Relaxed structures: Cs2YAsSe

In Cs2YAsSe, a fraction x of the Y atoms was replaced by Sc. Every composition used one cell of 15 atoms with 3 of these sites, and the atoms and the lattice relaxed.

Cs2ScAsSe (P-6m2), relaxed in PBEsol (VASP):
{"group": "P-6m2", "cell": {"a": 4.522, "c": 10.984}, "sites": [["As", "1d", "1/3", "2/3", 0.5], ["Cs", "2i", "2/3", "1/3", 0.1882], ["Sc", "1b", 0, 0, 0.5], ["Se", "1c", "1/3", "2/3", 0]]}
